Relaxed surfaces of TeCrFeO6 (P42nm)

Miller indices refer to the conventional cell with roughly a = 4.6 Å, c = 9.1 Å. A slab's termination, or an adsorbate's site, needn't be the most stable one. Unless it was free, the lattice is the bulk crystal's, which may come from another functional.

A (110) slab with O2H added as an adsorbate (Cr6Fe6HO38Te6, net moment 17 μB), relaxed in r2SCAN+U with the first 18 atoms held:
57
Lattice="6.4937 0 0 0 9.0662 0 0 0 23.3975" pbc="T T F"
O 6.492 3.105 5.918
O -0.001 6.043 5.95
O 6.466 8.908 6.055
Fe 6.485 1.546 7.109
O 1.99 4.52 7.094
O 4.49 4.517 7.079
Te 6.485 4.546 7.105
Cr 6.489 7.575 7.121
O 1.998 1.575 7.17
O 4.48 1.579 7.158
O 1.962 7.507 7.189
O 4.521 7.504 7.184
Te 3.241 9.046 7.185
Cr 3.235 3.018 7.31
Fe 3.24 5.98 7.326
O 6.48 6.005 8.428
O 6.488 0.014 8.532
O 6.488 3.14 8.469
O 3.247 9.062 9.099
O 3.244 3.072 9.201
O 3.247 6.003 9.237
Te 6.492 0.015 10.444
Cr 6.491 3.058 10.448
Fe 6.49 6.042 10.439
O 1.271 7.616 10.441
Cr 3.245 7.58 10.428
O 5.219 7.616 10.447
O 1.248 1.505 10.451
Fe 3.243 1.48 10.463
O 5.239 1.503 10.455
O 1.33 4.54 10.451
Te 3.243 4.52 10.473
O 5.156 4.537 10.457
O 3.245 3.083 11.742
O 3.239 6.037 11.652
O 3.242 9.042 11.777
O 0.004 0.012 12.366
O 0.002 3.135 12.425
O 6.492 6.019 12.466
Fe 3.245 5.982 13.551
O 2.006 1.575 13.68
O 4.482 1.578 13.681
Cr 3.24 3.007 13.74
O 1.964 7.507 13.717
O 4.526 7.508 13.714
Te 3.248 9.04 13.682
Fe 6.491 1.551 13.765
O 1.988 4.534 13.754
O 4.508 4.538 13.751
Te 6.491 4.556 13.776
Cr 0.001 7.582 13.775
O 6.47 8.921 14.844
O 0.007 6.045 14.948
O 0.002 3.113 14.971
O 3.262 3.088 15.598
O 3.284 1.882 16.241
H 3.371 2.156 17.17

A (110) slab with O2H added as an adsorbate (Cr6Fe6HO38Te6, net moment 15 μB), relaxed in r2SCAN+U with the first 18 atoms held:
57
Lattice="6.4937 0 0 0 9.0662 0 0 0 23.3975" pbc="T T F"
O 6.492 3.105 5.918
O -0.001 6.043 5.95
O 6.466 8.908 6.055
Fe 6.485 1.546 7.109
O 1.99 4.52 7.094
O 4.49 4.517 7.079
Te 6.485 4.546 7.105
Cr 6.489 7.575 7.121
O 1.998 1.575 7.17
O 4.48 1.579 7.158
O 1.962 7.507 7.189
O 4.521 7.504 7.184
Te 3.241 9.046 7.185
Cr 3.235 3.018 7.31
Fe 3.24 5.98 7.326
O 6.48 6.005 8.428
O 6.488 0.014 8.532
O 6.488 3.14 8.469
O 3.244 9.063 9.099
O 3.24 3.079 9.208
O 3.24 6.005 9.235
Te 6.488 0.01 10.442
Cr 6.485 3.058 10.441
Fe 6.485 6.038 10.427
O 1.266 7.612 10.443
Cr 3.241 7.572 10.433
O 5.216 7.612 10.444
O 1.244 1.5 10.459
Fe 3.24 1.481 10.459
O 5.236 1.499 10.461
O 1.321 4.538 10.454
Te 3.237 4.532 10.486
O 5.153 4.536 10.456
O 3.238 3.084 11.746
O 3.232 6.041 11.656
O 3.242 9.036 11.785
O 6.489 3.142 12.427
O 6.487 9.056 12.367
O 6.477 6.017 12.461
Fe 3.238 6.029 13.608
O 1.995 1.552 13.695
O 4.475 1.578 13.667
Cr 3.23 3.035 13.731
O 2.009 4.575 13.735
O 1.974 7.435 13.72
O 4.498 7.408 13.717
Te 3.25 9.055 13.684
Fe 6.48 1.535 13.754
O 4.456 4.578 13.76
Te 6.481 4.563 13.764
Cr 0.005 7.541 13.765
O 6.416 8.893 14.819
O 6.487 3.121 14.955
O 0.009 6.028 14.957
O 3.272 3.1 15.594
O 3.266 1.89 16.227
H 3.389 2.149 17.156

A (110) slab with O2H added as an adsorbate (Cr6Fe6HO38Te6, net moment 15 μB), relaxed in r2SCAN+U with the first 18 atoms held:
57
Lattice="6.4937 0 0 0 9.0662 0 0 0 23.3975" pbc="T T F"
O 6.492 3.105 5.918
O -0.001 6.043 5.95
O 6.466 8.908 6.055
Fe 6.485 1.546 7.109
O 1.99 4.52 7.094
O 4.49 4.517 7.079
Te 6.485 4.546 7.105
Cr 6.489 7.575 7.121
O 1.998 1.575 7.17
O 4.48 1.579 7.158
O 1.962 7.507 7.189
O 4.521 7.504 7.184
Te 3.241 9.046 7.185
Cr 3.235 3.018 7.31
Fe 3.24 5.98 7.326
O 6.48 6.005 8.428
O 6.488 0.014 8.532
O 6.488 3.14 8.469
O 3.251 9.064 9.095
O 3.251 3.084 9.201
O 3.255 5.993 9.241
Te 0.008 0.005 10.442
Cr 0.001 3.065 10.445
O 1.328 4.554 10.445
O 1.275 7.602 10.416
Cr 3.245 7.566 10.408
O 1.25 1.503 10.458
Fe 3.251 1.502 10.455
O 5.249 1.495 10.473
Te 3.242 4.527 10.49
O 5.159 4.549 10.474
Fe 6.49 6.041 10.45
O 5.222 7.612 10.45
O 3.23 3.108 11.737
O 3.231 6.049 11.692
O 3.219 9.001 11.718
O 0.03 3.179 12.42
O 0.047 9.03 12.369
O 0.022 6.056 12.504
O 4.52 1.483 13.443
Te 3.277 0.028 13.599
O 2.024 1.456 13.613
Fe 3.24 5.998 13.608
Fe 0.032 1.578 13.701
Cr 3.286 2.977 13.786
Te 0.015 4.583 13.793
O 4.478 7.602 13.837
O 2.003 4.551 13.876
O 4.523 4.574 13.852
Cr 0.018 7.64 13.881
O 2.022 7.659 13.915
O 0.001 3.097 14.935
O 6.311 9.029 14.867
O 0.059 6.11 14.96
O 3.383 2.347 15.637
O 3.506 0.905 15.735
H 4.469 0.788 15.894

A (110) slab with OH added as an adsorbate (Cr6Fe6HO37Te6, net moment 15 μB), relaxed in r2SCAN+U with the first 18 atoms held:
56
Lattice="6.4937 0 0 0 9.0662 0 0 0 23.3975" pbc="T T F"
O 6.492 3.105 5.918
O -0.001 6.043 5.95
O 6.466 8.908 6.055
Fe 6.485 1.546 7.109
O 1.99 4.52 7.094
O 4.49 4.517 7.079
Te 6.485 4.546 7.105
Cr 6.489 7.575 7.121
O 1.998 1.575 7.17
O 4.48 1.579 7.158
O 1.962 7.507 7.189
O 4.521 7.504 7.184
Te 3.241 9.046 7.185
Cr 3.235 3.018 7.31
Fe 3.24 5.98 7.326
O 6.48 6.005 8.428
O 6.488 0.014 8.532
O 6.488 3.14 8.469
O 3.254 9.044 9.085
O 3.256 3.133 9.209
O 3.258 5.999 9.247
Fe 3.25 1.518 10.329
Te 0.008 0.01 10.439
O 1.257 1.501 10.422
Cr 0.007 3.05 10.446
Cr 3.251 7.542 10.431
O 1.276 7.608 10.438
O 5.247 1.496 10.45
O 1.334 4.535 10.471
O 5.168 4.531 10.498
Fe 0.004 6.033 10.452
O 5.229 7.613 10.464
Te 3.25 4.575 10.55
O 3.231 0.016 11.673
O 3.24 3.03 11.722
O 3.241 6.05 11.74
O 0.039 0.02 12.37
O 0.04 3.082 12.429
O 0.031 6.03 12.483
Te 3.262 9.028 13.515
Cr 3.263 3.017 13.605
O 4.538 4.457 13.719
O 4.513 7.623 13.716
O 4.473 1.423 13.819
Fe 0.018 1.518 13.802
Te 0.018 4.52 13.765
O 1.995 4.467 13.786
Cr 0.02 7.591 13.781
O 2.022 7.627 13.808
O 2.053 1.417 13.854
Fe 3.279 5.959 14.095
O 6.483 6.026 14.93
O 6.468 8.895 14.874
O 6.49 3.066 14.96
O 3.456 6.042 15.897
H 4.363 5.978 16.218

A (110) slab with OH added as an adsorbate (Cr6Fe6HO37Te6, net moment 13 μB), relaxed in r2SCAN+U with the first 18 atoms held:
56
Lattice="6.4937 0 0 0 9.0662 0 0 0 23.3975" pbc="T T F"
O 6.492 3.105 5.918
O -0.001 6.043 5.95
O 6.466 8.908 6.055
Fe 6.485 1.546 7.109
O 1.99 4.52 7.094
O 4.49 4.517 7.079
Te 6.485 4.546 7.105
Cr 6.489 7.575 7.121
O 1.998 1.575 7.17
O 4.48 1.579 7.158
O 1.962 7.507 7.189
O 4.521 7.504 7.184
Te 3.241 9.046 7.185
Cr 3.235 3.018 7.31
Fe 3.24 5.98 7.326
O 6.48 6.005 8.428
O 6.488 0.014 8.532
O 6.488 3.14 8.469
O 3.252 9.042 9.086
O 3.256 3.132 9.204
O 3.253 6.005 9.267
Fe 3.246 1.518 10.337
Te 0.009 0.018 10.438
O 1.252 1.511 10.406
O 5.242 1.498 10.444
Cr 6.492 3.051 10.449
O 1.276 7.613 10.431
Cr 3.247 7.564 10.438
O 1.334 4.539 10.475
O 5.157 4.541 10.497
Te 3.245 4.561 10.543
Fe 0.001 6.041 10.455
O 5.224 7.622 10.467
O 3.214 0.037 11.675
O 3.237 3.028 11.715
O 3.231 6.046 11.765
O 0.063 0.031 12.36
O 0.006 3.074 12.421
O 0.031 6.033 12.466
Te 3.266 9.041 13.526
Cr 3.235 3.026 13.609
O 4.557 7.657 13.618
O 1.964 4.442 13.742
O 4.51 4.469 13.679
O 4.469 1.441 13.823
Fe 0.007 1.515 13.807
Te 0.015 4.521 13.756
Fe 3.324 6.009 13.788
Cr 0.033 7.587 13.757
O 2.048 7.586 13.752
O 2.039 1.422 13.863
O 6.429 6.029 14.917
O 0.002 8.882 14.864
O 6.457 3.068 14.954
O 3.477 6.072 15.539
H 4.431 6.054 15.74

A (110) slab with OH added as an adsorbate (Cr6Fe6HO37Te6, net moment 15 μB), relaxed in r2SCAN+U with the first 18 atoms held:
56
Lattice="6.4937 0 0 0 9.0662 0 0 0 23.3975" pbc="T T F"
O 6.492 3.105 5.918
O -0.001 6.043 5.95
O 6.466 8.908 6.055
Fe 6.485 1.546 7.109
O 1.99 4.52 7.094
O 4.49 4.517 7.079
Te 6.485 4.546 7.105
Cr 6.489 7.575 7.121
O 1.998 1.575 7.17
O 4.48 1.579 7.158
O 1.962 7.507 7.189
O 4.521 7.504 7.184
Te 3.241 9.046 7.185
Cr 3.235 3.018 7.31
Fe 3.24 5.98 7.326
O 6.48 6.005 8.428
O 6.488 0.014 8.532
O 6.488 3.14 8.469
O 3.249 9.045 9.085
O 3.249 3.134 9.21
O 3.249 6 9.247
Fe 3.244 1.52 10.329
Te 0.001 0.011 10.44
O 1.249 1.502 10.428
O 5.239 1.497 10.446
Cr 6.492 3.051 10.447
Cr 3.245 7.543 10.432
O 1.269 7.61 10.446
O 1.327 4.535 10.477
O 5.161 4.532 10.494
Te 3.244 4.576 10.549
Fe 6.491 6.033 10.454
O 5.223 7.613 10.461
O 3.228 0.019 11.672
O 3.235 3.032 11.724
O 3.238 6.049 11.741
O 0.02 0.023 12.371
O 0.018 3.086 12.433
O 0.012 6.028 12.485
Te 3.246 9.03 13.514
Cr 3.245 3.02 13.609
O 4.517 4.459 13.744
O 4.499 7.627 13.716
O 4.455 1.426 13.827
Fe 0.001 1.517 13.805
Te 0.001 4.523 13.77
O 1.979 4.471 13.787
Cr 0.005 7.592 13.781
O 2.004 7.627 13.788
O 2.036 1.418 13.851
Fe 3.259 5.964 14.093
O 6.465 6.031 14.934
O 6.458 8.896 14.876
O 6.483 3.065 14.962
O 3.396 6.093 15.897
H 4.288 6.068 16.263

A (110) slab with O added as an adsorbate (Cr6Fe6O37Te6, net moment 12 μB), relaxed in r2SCAN+U with the first 18 atoms held:
55
Lattice="6.4937 0 0 0 9.0662 0 0 0 23.3975" pbc="T T F"
O 6.492 3.105 5.918
O -0.001 6.043 5.95
O 6.466 8.908 6.055
Fe 6.485 1.546 7.109
O 1.99 4.52 7.094
O 4.49 4.517 7.079
Te 6.485 4.546 7.105
Cr 6.489 7.575 7.121
O 1.998 1.575 7.17
O 4.48 1.579 7.158
O 1.962 7.507 7.189
O 4.521 7.504 7.184
Te 3.241 9.046 7.185
Cr 3.235 3.018 7.31
Fe 3.24 5.98 7.326
O 6.48 6.005 8.428
O 6.488 0.014 8.532
O 6.488 3.14 8.469
O 3.245 9.047 9.098
O 3.242 3.099 9.2
O 3.242 6.024 9.261
Te 6.491 0.018 10.441
O 1.246 1.507 10.436
Fe 3.243 1.477 10.414
O 5.239 1.504 10.439
Cr 6.487 3.057 10.438
Fe 6.488 6.045 10.422
O 1.272 7.619 10.444
O 5.217 7.62 10.446
O 1.329 4.543 10.453
Te 3.24 4.548 10.491
O 5.151 4.54 10.454
Cr 3.245 7.584 10.475
O 3.244 3.047 11.693
O 3.241 6.021 11.738
O 3.244 0.018 11.779
O 0.001 0.013 12.357
O 6.489 3.126 12.413
O 6.485 6.007 12.424
Cr 3.234 3.015 13.574
O 4.514 7.44 13.567
O 1.977 7.451 13.586
O 4.484 1.566 13.749
O 2.016 4.544 13.664
O 4.463 4.543 13.695
Te 6.49 4.563 13.735
Fe 3.246 6.007 13.702
Cr 0.003 7.547 13.723
Te 3.253 9.029 13.684
O 2 1.55 13.75
Fe 6.489 1.536 13.781
O 6.447 8.866 14.8
O 0.004 3.136 14.935
O 0.004 6.038 14.908
O 3.24 6.067 15.405

A (110) slab with O added as an adsorbate (Cr6Fe6O37Te6, net moment 16 μB), relaxed in r2SCAN+U with the first 18 atoms held:
55
Lattice="6.4937 0 0 0 9.0662 0 0 0 23.3975" pbc="T T F"
O 6.492 3.105 5.918
O -0.001 6.043 5.95
O 6.466 8.908 6.055
Fe 6.485 1.546 7.109
O 1.99 4.52 7.094
O 4.49 4.517 7.079
Te 6.485 4.546 7.105
Cr 6.489 7.575 7.121
O 1.998 1.575 7.17
O 4.48 1.579 7.158
O 1.962 7.507 7.189
O 4.521 7.504 7.184
Te 3.241 9.046 7.185
Cr 3.235 3.018 7.31
Fe 3.24 5.98 7.326
O 6.48 6.005 8.428
O 6.488 0.014 8.532
O 6.488 3.14 8.469
O 3.242 9.053 9.098
O 3.237 3.104 9.209
O 3.237 6.025 9.245
Fe 3.238 1.486 10.407
Cr 6.483 3.046 10.413
O 5.156 4.528 10.446
Fe 6.483 6.028 10.434
Te 6.487 9.063 10.441
O 1.235 1.488 10.463
O 5.241 1.485 10.46
O 1.318 4.531 10.452
Te 3.237 4.572 10.51
O 1.264 7.612 10.456
Cr 3.24 7.567 10.476
O 5.216 7.613 10.452
O 3.241 3.054 11.703
O 3.239 6.031 11.726
O 3.241 0.017 11.774
O 6.477 3.12 12.377
O 6.47 6.024 12.438
O 6.481 9.054 12.396
Cr 3.23 3.033 13.582
O 1.9 7.57 13.635
O 4.568 7.567 13.634
O 1.984 1.569 13.739
Fe 6.48 1.632 13.686
O 1.949 4.511 13.712
O 4.522 4.506 13.745
Te 6.481 4.566 13.698
Te 3.235 9.05 13.671
O 4.481 1.574 13.764
Cr 6.482 7.648 13.861
Fe 3.236 5.998 13.965
O 6.49 3.144 14.917
O 6.492 6.117 14.857
O 6.469 8.866 14.894
O 3.219 6.208 15.776
